Relaxed structures from a DFT study of the reaction Si-O + HBr → Si-Br + H-O of one molecule with one Si-O bond in porous organosilicate glass (SiCOH) with two methyl groups to three Si (modelled as Si27C18O45H54)

They can include metastable forms, forms that only their symmetry keeps from distorting, and reference structures, such as a clean host or a free molecule. Many lattices were held, and may come from another functional. Learned potentials proposed many of the starting structures, and made any amorphous part.

A cell of the film with the gas or its products, at a minimum along the reaction's path (1 Br, 18 C, 55 H, 45 O and 27 Si atoms), relaxed in r2SCAN+rVV10:
146
Lattice="13.2797 -0.2623 0.3669 -0.2554 13.3476 0.0317 0.3638 0.0324 12.6453" pbc="T T T"
Si 6.593 3.289 0.312
O 10.03 1.551 0.433
O 3.37 0.449 0.52
O 8.206 3.45 0.499
O 4.131 6.493 0.636
Si 3.671 8.037 0.74
O 4.993 8.975 0.706
O 6.664 10.98 0.802
Si 11.958 4.651 0.95
Si 12.034 12.335 0.995
Si 7.398 12.376 1.104
O 11.644 8.321 1.163
Si 9.471 2.786 1.293
H 1.317 2.475 1.351
O 10.605 3.903 1.458
O 6.558 0.121 1.551
H 12.473 1.309 1.691
O 5.964 2.675 1.666
H 2.847 3.257 1.749
H 0.608 5.925 1.701
O 11.943 10.889 1.71
Si 3.017 0.848 2.052
C 2.153 2.466 2.056
O 2.854 8.222 2.108
O 0.504 9.386 2.074
C 12.322 0.348 2.193
Si 12.209 9.391 2.229
O 8.499 12.16 2.266
C 12.963 5.174 2.397
Si 5.938 1.283 2.492
H 11.363 0.395 2.72
O 9.008 2.276 2.744
O 1.909 13.019 2.802
H 13.121 0.198 2.923
O 4.422 0.941 2.891
H 13.238 4.319 3.021
H 12.4 5.885 3.011
Si 1.806 9.087 2.995
H 1.774 2.715 3.051
O 2.523 10.501 3.371
O 11.429 9.162 3.627
O 6.795 1.428 3.855
Si 8.562 12.049 3.894
Si 2.028 11.916 3.997
Si 8.392 1.669 4.12
H 6.88 10.287 4.193
H 6.136 11.886 4.202
H 0.929 7.174 4.259
O 9.847 11.166 4.288
O 9.06 0.217 4.431
C 1.358 8.148 4.512
C 7.004 11.315 4.547
O 0.523 11.704 4.569
H 11.691 0.017 4.868
H 8.773 8.245 4.859
Si 10.625 9.855 4.855
H 4.205 12.477 4.997
H 2.239 7.978 5.139
H 0.619 8.703 5.101
H 8.206 3.793 5.303
C 3.168 12.454 5.337
C 8.661 2.821 5.516
C 9.477 8.631 5.602
H 6.984 11.308 5.641
H 3.172 0.112 5.656
H 9.73 2.976 5.694
C 12.096 -0.089 5.875
H 10.038 7.782 6.005
O 11.672 10.381 5.985
H 12.785 0.744 6.056
Si 12.696 11.641 6.108
H 3.093 11.769 6.188
H 8.218 2.431 6.437
H 8.904 9.074 6.423
H 11.267 0.002 6.581
O 0.15 11.817 7.195
H 1.739 1.319 7.418
H 11.78 2.663 7.744
H 10.251 1.782 7.836
H 2.992 3.813 8.043
H 2.875 0.161 8.138
C 1.909 0.656 8.274
H 6.233 0.867 8.278
C 10.999 2.318 8.429
H 4.451 4.69 8.513
Si 0.287 12.784 8.496
H 0.321 4.668 8.598
H 7.045 2.392 8.692
C 3.426 4.456 8.818
H 2.859 5.391 8.834
H 10.51 3.192 8.868
H 1.154 8.961 8.936
O 12.398 -0.07 9.035
C 6.778 1.398 9.065
H 1.98 1.27 9.177
H 2.369 7.691 9.176
H 2.847 9.395 9.184
H 7.71 0.86 9.272
C 2.061 8.694 9.488
Si 11.67 1.203 9.724
O 0.556 11.83 9.782
H 0.562 5.808 9.939
H 6.089 5.956 9.876
C 13.294 4.652 9.987
H 12.229 4.909 9.973
H 11.518 7.677 10.122
H 4.83 7.168 10.207
Br 9.149 5.208 10.342
H 5.42 9.734 10.278
O 4.371 2.296 10.36
Si 3.398 3.591 10.449
H 6.466 11.161 10.422
O 10.425 0.649 10.625
Si 5.791 1.545 10.605
C 5.654 6.598 10.648
O 12.749 1.939 10.698
O 1.894 3.098 10.813
Si 0.318 3.513 10.782
H 7.119 9.551 10.754
H 11.685 9.275 10.876
C 6.232 10.184 10.858
H 6.433 7.302 10.955
C 11.359 8.241 11.046
O 2.744 12.413 11.093
O 5.437 0.067 11.19
Si 1.248 11.809 11.239
H 10.285 8.256 11.251
Si 1.77 8.784 11.306
H 9.067 4.562 11.63
O 6.674 2.363 11.699
O 3.926 4.551 11.651
O 1.283 10.275 11.737
O 0.615 7.741 11.772
Si 5.09 5.6 12.088
O 3.143 8.431 12.083
Si 3.97 12.774 12.085
Si 10.247 0.247 12.177
O 0.446 12.681 12.329
Si 12.287 7.507 12.45
O 8.515 12.957 12.422
Si 5.766 10.399 12.626
O 11.113 12.527 12.648
O 13.155 3.646 12.661
O 6.352 4.784 12.709
O 11.85 5.962 12.707
O 4.499 11.415 12.777

A cell of the film with the gas or its products, at a minimum along the reaction's path (1 Br, 18 C, 55 H, 45 O and 27 Si atoms), relaxed in r2SCAN+rVV10:
146
Lattice="13.2797 -0.2623 0.3669 -0.2554 13.3476 0.0317 0.3638 0.0324 12.6453" pbc="T T T"
O 3.25 7.011 0.32
O 3.437 0.287 0.506
O 10.56 1.108 0.503
O 4.11 4.527 0.486
Si 3.359 8.609 0.522
O 6.904 10.678 0.542
Si 11.862 4.805 0.736
O 10.599 3.779 0.768
Si 9.765 2.431 0.955
Br 7.236 5.086 0.956
Si 7.79 11.931 1.024
O 6.072 2.203 1.231
H 4.708 4.709 1.222
Si 12.528 12.093 1.219
O 11.481 8.446 1.318
O 6.84 13.147 1.517
H 12.881 1.119 1.78
H 1.588 2.194 1.966
H 0.118 6.036 1.996
Si 3.323 0.456 2.111
O 3.101 8.971 2.072
O 12.549 10.736 2.1
H 3.193 2.877 2.179
O 0.491 8.699 2.223
C 12.714 0.185 2.322
Si 6.277 0.955 2.255
O 8.73 11.479 2.259
C 12.537 5.099 2.417
C 2.531 2.066 2.501
O 9.363 2.305 2.513
Si 12.338 9.181 2.465
O 4.841 0.432 2.736
H 11.719 0.242 2.774
H 0.172 0.349 2.754
O 2.308 12.526 2.797
H 12.866 4.161 2.878
H 11.789 5.561 3.069
Si 1.849 8.855 3.11
O 7.102 1.444 3.557
H 2.336 2.171 3.574
H 2.146 6.479 3.634
Si 8.711 1.588 3.816
O 11.567 9.043 3.877
Si 8.769 11.846 3.85
O 9.327 0.093 3.966
O 1.757 10.214 3.979
C 2.058 7.402 4.216
Si 2.084 11.781 4.23
H 6.347 11.962 4.218
H 6.96 10.333 4.534
O 10.005 11.066 4.515
C 7.177 11.4 4.658
H 2.957 7.503 4.832
H 11.553 0.079 4.906
H 1.197 7.301 4.885
H 4.385 11.329 4.918
O 0.791 12.468 4.927
Si 10.926 9.873 5.115
H 8.685 3.624 5.163
C 9.022 2.593 5.314
C 3.557 11.913 5.327
H 3.902 12.945 5.446
H 10.089 2.611 5.555
H 9.159 8.236 5.586
H 7.192 11.623 5.73
C 11.899 0.077 5.938
O 12.099 10.57 5.994
H 12.405 1.027 6.139
H 8.487 2.185 6.177
C 9.947 8.726 6.166
H 3.319 11.509 6.318
Si 12.786 12.016 6.274
H 11.02 0.028 6.588
H 10.589 7.946 6.587
H 2.09 1.39 6.803
H 9.481 9.26 6.999
O 0.02 12.272 7.458
H 3.294 3.863 7.573
H 2.993 0.174 7.719
C 2.217 0.943 7.795
H 5.506 1.587 8.046
H 2.531 5.396 8.02
H 9.619 1.391 8.27
H 6.471 3.047 8.325
H 10.409 2.974 8.251
C 3.296 4.669 8.313
H 4.267 5.173 8.261
Si 0.657 0.176 8.401
H 2.565 1.708 8.49
O 12.677 0.948 8.744
H 7.139 1.458 8.724
C 6.224 2.058 8.725
H 12.958 4.769 8.689
H 1.548 8.251 8.758
C 10.104 2.145 8.898
H 3.146 8.828 9.244
H 0.242 6.207 9.528
H 9.362 2.523 9.611
C 2.263 8.276 9.587
C 12.871 5.079 9.737
Si 11.536 1.425 9.796
H 2.562 7.25 9.818
H 5.773 9.969 9.789
H 11.84 5.404 9.914
Si 2.98 4.027 10.015
O 0.548 13.045 9.972
O 1.504 3.355 10.117
H 7.19 10.982 10.125
H 5.217 7.045 10.283
H 10.858 8.071 10.338
Si 5.524 2.171 10.421
O 4.086 2.908 10.407
H 7.255 9.24 10.431
C 6.61 10.122 10.478
H 6.103 5.53 10.554
O 1.039 10.601 10.623
O 11.026 0.162 10.697
O 12.208 2.519 10.787
Si 13.32 3.696 10.876
O 2.941 12.483 10.889
O 5.339 0.684 11.041
Si 1.521 9.109 11.05
Si 1.36 12.134 11.018
O 3.04 5.244 11.093
C 5.609 6.369 11.054
H 11.011 9.611 11.205
C 10.805 8.542 11.325
O 6.571 3.028 11.357
H 6.362 6.916 11.623
O 0.26 8.256 11.607
H 9.784 8.434 11.704
Si 4.14 12.977 11.858
Si 4.193 5.797 12.1
O 2.622 9.352 12.226
Si 6.012 10.424 12.191
O 5.041 11.713 12.264
Si 10.535 13.144 12.281
O 13.367 4.18 12.426
O 9.058 12.491 12.434
Si 12.006 7.793 12.496
O 0.926 12.438 12.541
O 8.793 2.494 12.661
O 11.706 6.206 12.673
Si 7.291 3.067 12.79
O 5.209 9.134 12.762
O 11.615 12.087 12.84

A cell of the film after the reaction (1 Br, 18 C, 55 H, 45 O and 27 Si atoms), relaxed in r2SCAN+rVV10:
146
Lattice="13.2797 -0.2623 0.3669 -0.2554 13.3476 0.0317 0.3638 0.0324 12.6453" pbc="T T T"
O 3.328 7.22 0.202
Si 6.895 3.098 0.268
Si 3.324 8.833 0.296
O 4.029 4.69 0.403
O 6.736 10.776 0.424
O 10.49 1.106 0.649
O 3.574 12.613 0.659
H 1.75 1.524 0.779
Si 11.874 4.808 0.846
O 10.624 3.764 0.876
Si 7.661 11.943 1.022
H 3.269 2.381 1.058
Si 9.731 2.458 1.079
Br 7.176 5.157 1.068
H 4.57 4.837 1.189
Si 12.571 12.132 1.277
O 6.048 2.281 1.371
C 2.552 1.685 1.504
O 11.607 8.391 1.506
O 6.757 13.2 1.494
Si 3.392 0.114 1.949
O 3.237 9.255 1.854
H 12.841 1.13 1.954
O 12.732 10.719 2.046
H 0.095 6.075 2.124
Si 6.221 0.969 2.319
O 0.694 8.719 2.273
O 8.482 11.371 2.289
H 2.121 2.171 2.386
C 12.725 0.163 2.451
C 12.538 5.108 2.531
Si 12.54 9.197 2.541
O 9.301 2.364 2.634
O 4.774 0.452 2.776
H 11.737 0.152 2.92
H 0.205 0.325 2.862
O 2.259 12.5 2.936
H 12.896 4.176 2.983
Si 2.137 8.893 3.009
H 2.634 6.507 3.142
H 11.77 5.536 3.183
O 7.07 1.357 3.639
Si 8.743 11.783 3.845
O 9.335 0.03 3.871
Si 8.682 1.519 3.878
C 2.587 7.329 3.864
O 11.86 9.142 4.003
O 2.065 10.115 4.069
O 10.057 11.004 4.35
Si 2.091 11.714 4.349
H 3.563 7.411 4.35
H 6.403 11.97 4.525
H 1.845 7.072 4.626
H 7.004 10.328 4.795
C 7.265 11.389 4.868
O 0.659 12.172 4.949
H 11.492 0.004 4.956
Si 10.919 9.855 5.111
H 9.214 8.093 5.18
H 4.372 11.581 5.223
H 8.586 3.406 5.427
C 8.988 2.389 5.46
C 3.453 12.086 5.531
H 3.662 13.158 5.592
H 10.058 2.446 5.678
C 9.835 8.61 5.919
H 7.427 11.63 5.924
C 11.908 0.073 5.959
H 12.48 1.004 6.035
O 11.847 10.575 6.234
H 8.502 1.86 6.286
H 10.436 7.858 6.44
Si 12.701 11.954 6.362
H 3.19 11.725 6.532
H 1.878 1.409 6.611
H 11.078 0.14 6.669
H 9.175 9.079 6.655
H 3.054 4.083 7.444
O 0.006 12.303 7.519
C 2.023 1.177 7.672
H 2.929 0.569 7.762
H 2.203 5.542 7.972
H 3.967 5.479 8.03
H 2.181 2.108 8.216
C 3.056 4.89 8.182
Si 0.586 0.278 8.387
H 5.632 1.158 8.367
H 6.8 2.484 8.509
H 9.517 1.621 8.568
H 10.392 3.158 8.587
H 1.274 8.427 8.667
O 12.53 0.951 8.773
H 12.864 4.721 8.805
C 6.327 1.658 9.05
H 2.85 9.091 9.115
C 10.082 2.308 9.204
H 7.107 0.94 9.326
C 2.014 8.479 9.472
H 6.517 9.64 9.511
H 2.386 7.47 9.671
Si 11.531 1.456 9.95
Si 2.994 4.248 9.911
C 12.802 5.039 9.852
H 9.408 2.677 9.985
H 13.401 5.947 9.974
O 0.616 13.23 9.961
H 11.761 5.303 10.068
H 7.916 10.556 10.101
O 4.246 3.248 10.153
O 1.595 3.469 10.208
H 5.408 7.138 10.229
C 7.148 9.828 10.385
Si 5.451 2.255 10.552
H 6.191 5.577 10.561
H 7.653 8.896 10.648
H 10.408 8.111 10.726
O 0.779 10.744 10.664
O 11.03 0.178 10.834
O 12.364 2.44 10.934
O 2.912 12.372 10.871
Si 13.378 3.704 10.993
O 3.086 5.493 10.955
C 5.722 6.451 11.025
Si 1.29 9.232 10.985
Si 1.301 12.233 11.017
O 5.448 11.877 11.288
O 4.848 1.013 11.398
O 6.525 3.076 11.489
H 6.478 6.961 11.625
H 10.675 9.632 11.601
C 10.517 8.555 11.721
Si 4.211 12.82 11.724
Si 6.156 10.492 11.78
O 13.334 8.074 11.894
Si 4.232 5.974 12.008
O 2.406 9.43 12.149
H 9.58 8.409 12.269
O 5.036 9.434 12.271
Si 10.51 13.15 12.41
O 13.397 4.209 12.538
O 9.038 12.483 12.512
O 0.911 12.637 12.534
Si 11.914 7.805 12.647
O 8.765 2.567 12.777
O 11.689 6.202 12.792
O 11.594 12.1 12.981

A cell of the film after the gas was taken out (18 C, 54 H, 45 O and 27 Si atoms), relaxed in r2SCAN+rVV10:
144
Lattice="13.2797 -0.2623 0.3669 -0.2554 13.3476 0.0317 0.3638 0.0324 12.6453" pbc="T T T"
Si 6.62 3.287 0.296
O 10.094 1.557 0.424
O 3.339 0.468 0.53
O 8.211 3.391 0.544
O 4.155 6.508 0.609
O 4.987 8.992 0.646
Si 3.674 8.045 0.709
O 6.668 10.987 0.727
Si 11.96 4.657 0.977
Si 12.043 12.331 1.021
Si 7.4 12.371 1.081
O 11.633 8.325 1.168
Si 9.497 2.767 1.302
H 1.317 2.504 1.413
O 6.555 0.102 1.544
O 10.619 3.897 1.49
O 5.915 2.647 1.606
H 12.482 1.304 1.715
H 0.6 5.959 1.72
O 11.967 10.885 1.739
H 2.858 3.266 1.812
Si 3.009 0.852 2.072
C 2.159 2.476 2.11
O 2.882 8.23 2.092
O 0.516 9.353 2.058
C 12.323 0.344 2.217
Si 12.221 9.379 2.239
O 8.487 12.12 2.25
C 12.959 5.204 2.419
Si 5.932 1.278 2.466
H 11.359 0.397 2.734
O 9.078 2.21 2.754
O 1.899 13.02 2.816
O 4.426 0.918 2.894
H 13.114 0.193 2.955
H 12.39 5.914 3.028
Si 1.821 9.075 2.983
H 1.788 2.711 3.113
H 13.241 4.355 3.05
O 2.514 10.498 3.367
O 11.459 9.145 3.646
O 6.801 1.452 3.817
Si 8.536 11.994 3.878
Si 2.019 11.909 4.003
Si 8.402 1.628 4.109
H 6.868 10.211 4.132
H 0.966 7.148 4.241
H 6.107 11.801 4.152
O 9.826 11.119 4.274
O 9.011 0.154 4.436
C 1.387 8.125 4.497
C 6.977 11.236 4.502
O 0.514 11.696 4.576
H 11.656 -0.002 4.859
H 8.803 8.197 4.867
Si 10.63 9.834 4.862
H 4.201 12.452 4.997
H 2.271 7.962 5.121
H 0.644 8.671 5.09
H 8.241 3.745 5.314
C 3.165 12.435 5.342
C 8.681 2.764 5.518
C 9.501 8.592 5.61
H 6.943 11.213 5.595
H 3.178 0.093 5.666
H 9.75 2.902 5.701
C 12.074 -0.088 5.862
H 12.759 0.753 6.022
H 10.073 7.75 6.013
O 11.658 10.389 5.996
Si 12.684 11.648 6.109
H 3.091 11.747 6.191
H 8.227 2.368 6.431
H 8.922 9.027 6.43
H 11.253 0.008 6.577
O 0.138 11.842 7.197
H 1.806 1.316 7.381
H 10.212 1.89 7.922
H 11.706 2.833 7.85
H 2.984 3.849 8.032
H 2.907 0.145 8.134
C 1.951 0.663 8.25
H 6.209 0.786 8.287
C 10.956 2.414 8.529
H 4.434 4.743 8.497
Si 0.297 12.829 8.48
H 7.024 2.325 8.62
H 0.325 4.694 8.632
C 3.415 4.49 8.808
H 2.835 5.417 8.838
H 1.146 8.963 8.91
O 12.43 0.026 8.979
C 6.765 1.349 9.043
H 10.447 3.242 9.033
H 2.026 1.29 9.144
H 2.372 7.706 9.159
H 2.833 9.414 9.167
H 7.699 0.818 9.259
C 2.053 8.706 9.468
Si 11.689 1.245 9.744
O 0.528 11.896 9.789
H 6.209 5.95 9.897
C 13.3 4.674 10.022
H 12.235 4.925 10.01
H 0.561 5.834 9.974
H 11.43 7.649 10.145
H 4.942 7.161 10.169
H 5.332 9.778 10.235
O 4.379 2.314 10.319
Si 3.417 3.615 10.434
H 6.376 11.209 10.359
O 10.472 0.622 10.632
Si 5.794 1.561 10.588
C 5.747 6.598 10.65
O 12.774 1.958 10.727
H 7.045 9.6 10.658
O 1.917 3.131 10.827
Si 0.339 3.534 10.814
C 6.159 10.228 10.794
H 11.556 9.252 10.89
H 6.509 7.309 10.982
C 11.275 8.209 11.072
O 2.737 12.445 11.085
O 5.428 0.103 11.215
Si 1.241 11.839 11.235
H 10.207 8.188 11.31
Si 1.752 8.799 11.284
O 6.694 2.409 11.642
O 3.979 4.567 11.625
O 0.579 7.77 11.738
O 1.282 10.296 11.706
Si 5.141 5.608 12.082
O 3.115 8.421 12.069
Si 3.953 12.805 12.092
Si 10.279 0.246 12.189
O 0.453 12.689 12.353
O 8.534 12.986 12.425
Si 12.261 7.508 12.455
Si 5.745 10.426 12.578
O 13.181 3.661 12.695
O 6.395 4.796 12.717
O 11.849 5.958 12.717
O 11.12 12.504 12.675
O 4.483 11.44 12.776

A cell of the film with the gas or its products, at a minimum along the reaction's path (1 Br, 18 C, 55 H, 45 O and 27 Si atoms), relaxed in r2SCAN+rVV10:
146
Lattice="12.8993 0.5674 -0.1927 0.5635 13.8189 0.6323 -0.2116 0.6282 13.1266" pbc="T T T"
H 8.154 2.684 0.009
O 0.883 2.904 0.473
H 3.853 0.382 0.58
O 10.211 6.671 0.577
C 7.628 2.065 0.742
O 1.144 12.272 0.782
Si 8.181 14.133 0.826
H 6.619 2.466 0.879
O 7.029 10.651 1.004
O 9.652 13.463 1.038
O 2.012 6.095 1.218
O 11.027 11.305 1.639
O 0.835 0.59 1.705
H 8.162 2.159 1.694
O 7.096 13.241 1.651
Si 0.55 2.164 1.863
H 4.345 11.768 1.881
O 12.46 6.64 1.964
O 11.902 3.028 2.075
Si 10.836 6.611 2.079
Si 10.678 12.826 2.108
O 12.041 13.682 2.137
Si 6.77 11.732 2.188
Si 0.758 12.915 2.225
H 0.993 8.813 2.332
Si 1.111 6.393 2.539
O 10.428 5.163 2.728
C 5.022 11.642 2.734
H 10.562 8.946 2.791
O 1.5 2.756 3.043
H 9.091 8.011 3.087
C 10.184 7.974 3.121
C 1.311 8.12 3.119
H 4.81 10.671 3.192
Si 11.229 3.885 3.288
H 2.351 8.339 3.377
O 7.801 11.384 3.403
H 2.412 11.526 3.389
H 4.803 12.422 3.47
H 0.774 10.904 3.602
C 1.374 11.819 3.561
O 10.027 12.816 3.586
H 7.293 2.793 3.655
O 1.579 5.342 3.698
H 0.698 8.307 4.007
H 5.686 2.2 4.11
O 10.208 2.948 4.105
Si 1.169 3.866 4.194
H 10.484 7.826 4.164
O 12.455 4.36 4.265
Si 8.751 12.217 4.428
C 6.687 2.432 4.49
H 1.311 12.306 4.538
H 12.659 1.194 4.622
H 11.975 13.824 4.82
O 7.873 13.465 4.995
H 6.587 3.257 5.204
H 2.367 0.462 5.263
Si 7.443 0.965 5.303
Si 10.43 1.912 5.357
H 9.94 10.298 5.377
O 1.97 3.519 5.542
O 9.021 1.177 5.628
C 12.313 14.508 5.602
C 9.373 11.143 5.779
H 3.904 1.049 5.924
C 2.853 0.86 6.16
H 8.55 10.75 6.383
H 10.033 11.714 6.44
H 12.585 13.926 6.488
O 6.703 0.672 6.72
Si 2.018 2.394 6.726
O 10.798 2.783 6.671
H 12.253 5.537 6.837
O 0.504 2.071 7.198
Si 12.022 3.235 7.633
H 3.383 13.907 7.569
H 2.636 5.063 7.833
C 12.063 5.064 7.806
Br 2.544 6.5 7.839
H 8.008 3.324 7.869
O 2.817 3.107 7.968
Si 6.622 1.309 8.211
H 11.102 5.436 8.175
O 5.196 2.077 8.343
H 11.924 12.386 8.445
H 8.967 2.005 8.542
H 12.84 5.386 8.505
C 7.987 2.489 8.577
O 11.77 2.491 9.059
Si 3.883 2.627 9.116
H 10.296 12.352 9.154
C 11.325 12.692 9.308
H 11.324 13.787 9.348
H 7.848 2.9 9.584
H 4.683 4.896 9.606
O 7.223 13.879 9.884
O 3.216 1.406 9.961
C 4.289 4.061 10.193
H 9.507 5.797 10.265
Si 12.035 2.643 10.648
H 3.402 4.416 10.728
O 12.26 10.372 10.718
Si 12.024 11.989 10.849
H 5.048 3.784 10.934
H 8.463 7.046 10.956
O -0.009 3.454 11.061
H 3.6 7.291 11.068
H 7.403 9.109 11.109
H 9.787 3.441 11.231
C 9.141 6.225 11.203
O 0.061 0.864 11.367
H 9.922 1.682 11.397
O 0.554 12.1 11.416
Si 6.951 13.51 11.424
O 11.307 8.035 11.5
C 10.442 2.632 11.566
H 8.56 5.459 11.726
O 7.614 12.076 11.729
O 5.367 13.431 11.733
H 5.841 9.502 11.832
Si 12.294 9.254 11.893
Si 4.02 14.319 11.931
O 1.245 5.556 12.024
C 6.9 9.343 12.052
O 11.002 12.216 12.118
O 2.811 13.245 12.073
Si 10.533 6.808 12.248
C 3.56 7.203 12.158
Si 0.152 4.416 12.349
O 0.893 8.162 12.326
Si 1.223 13.232 12.348
O 7.614 14.667 12.363
O 11.61 5.616 12.515
H 4.222 6.386 12.46
H 10.593 2.737 12.647
H 3.945 8.129 12.595
H 4.441 2.24 12.724
Si 1.848 6.904 12.728
H 6.992 8.478 12.717
C 3.564 1.587 12.78
H 2.677 2.226 12.849
Si 7.635 10.846 12.796
O 9.19 10.575 13.185
O 11.75 9.971 13.263
Si 10.67 11.187 13.336

A cell of the film after the reaction (1 Br, 18 C, 55 H, 45 O and 27 Si atoms), relaxed in r2SCAN+rVV10:
146
Lattice="12.8993 0.5674 -0.1927 0.5635 13.8189 0.6323 -0.2116 0.6282 13.1266" pbc="T T T"
C 3.91 1.157 0.156
H 4.904 1.61 0.22
H 3.173 1.964 0.182
O 0.91 2.758 0.18
Si 7.745 0.528 0.42
H 8.553 2.824 0.357
O 10.35 6.768 0.568
H 3.771 0.54 1.047
C 7.85 2.271 0.988
H 6.885 2.786 0.959
O 9.758 13.615 1.169
O 2.08 5.933 1.275
O 7.463 10.936 1.252
H 4.56 11.847 1.542
O 11.15 11.436 1.582
O 0.894 0.652 1.74
Si 0.61 2.233 1.672
O 11.962 3.133 1.843
O 7.233 13.495 1.938
H 8.23 2.321 2.015
O 12.548 6.697 2.043
Si 10.921 6.653 2.088
Si 0.724 13.046 2.104
H 1.268 8.762 2.202
Si 10.736 12.876 2.219
Si 6.864 11.957 2.361
O 12.08 13.743 2.434
H 2.456 11.338 2.497
C 5.052 11.735 2.514
Si 1.218 6.373 2.587
O 1.579 2.969 2.74
O 10.486 5.189 2.678
H 10.589 8.975 2.793
H 4.831 10.732 2.893
C 1.534 8.117 3.044
H 0.857 10.826 3.043
C 1.546 11.674 2.996
Si 11.293 3.867 3.13
H 9.139 8.006 3.099
C 10.233 7.997 3.131
H 4.614 12.458 3.209
H 6.033 1.656 3.287
H 2.587 8.286 3.292
O 9.999 12.684 3.636
O 10.302 2.831 3.846
O 1.637 5.378 3.816
O 7.581 11.625 3.781
H 0.932 8.418 3.907
H 1.8 11.959 4.021
Si 1.233 3.837 4.077
O 12.519 4.283 4.127
H 10.539 7.861 4.174
H 2.093 0.362 4.3
C 5.758 1.63 4.345
H 0.348 0.615 4.435
H 4.911 0.944 4.459
H 5.411 2.627 4.637
Si 8.821 12.199 4.664
C 1.268 0.471 5.01
H 9.772 10.013 5.203
H 11.431 13.821 5.222
Si 9.994 2.197 5.319
Si 7.149 1.067 5.407
O 8.374 2.141 5.437
O 1.993 3.235 5.358
O 8.305 13.466 5.525
C 9.466 10.892 5.778
Si 1.623 1.851 6.182
H 1.734 13.351 6.198
C 11.321 14.352 6.17
H 10.333 11.249 6.342
O 10.587 3.221 6.427
H 12.521 5.724 6.521
H 8.7 10.58 6.495
H 12.306 14.447 6.632
H 10.704 13.74 6.834
O 6.618 0.888 6.937
O 2.882 1.365 7.066
O 0.295 2.148 7.072
H 3.623 1.912 7.357
Si 11.875 3.52 7.379
C 12.143 5.337 7.472
H 11.199 5.847 7.691
H 7.995 3.541 7.978
H 12.857 5.587 8.261
Si 6.565 1.584 8.393
H 12.287 12.399 8.4
O 5.143 2.419 8.507
H 8.939 2.195 8.61
C 7.98 2.716 8.697
O 11.472 2.897 8.833
Br 2.864 4.484 8.786
H 10.64 12.237 9.046
C 11.633 12.655 9.238
H 11.548 13.747 9.268
Si 4.277 3.075 9.731
H 7.927 3.135 9.708
O 7.093 14.218 10.136
H 9.617 5.94 10.243
Si 11.981 2.841 10.364
H 5.868 4.823 10.422
O 3.443 1.905 10.475
O 12.839 4.213 10.633
O 0.077 1.01 10.744
O 12.592 10.42 10.764
Si 12.322 12.035 10.815
C 5.352 3.995 10.916
H 8.616 7.228 10.935
C 9.263 6.38 11.181
H 3.802 7.196 11.219
H 10.014 1.736 11.317
H 9.831 3.499 11.349
H 7.196 9.357 11.31
H 6.101 3.328 11.358
O 0.832 12.205 11.362
C 10.541 2.68 11.501
O 11.465 8.146 11.507
Si 3.532 0.84 11.712
H 4.738 4.405 11.723
H 8.653 5.634 11.702
Si 6.939 13.778 11.672
Si 12.486 9.319 11.948
O 7.628 12.338 11.874
O 7.095 1.085 11.975
O 1.366 5.567 11.986
O 11.259 12.301 12.044
O 5.379 13.68 12.1
Si 0.211 4.457 12.191
Si 10.668 6.919 12.233
Si 1.199 13.553 12.178
C 3.693 7.185 12.307
C 6.864 9.63 12.317
H 5.793 9.846 12.265
O 2.798 13.689 12.341
O 11.732 5.713 12.488
O 1.04 8.154 12.476
H 10.841 2.686 12.555
H 4.376 6.435 12.715
H 4.004 8.16 12.692
Si 1.961 6.851 12.802
Si 7.784 11.097 12.919
H 7.014 8.768 12.973
O 9.363 10.741 13.041
O 11.902 10.079 13.276
Si 10.848 11.321 13.274
O 0.496 13.429 13.629
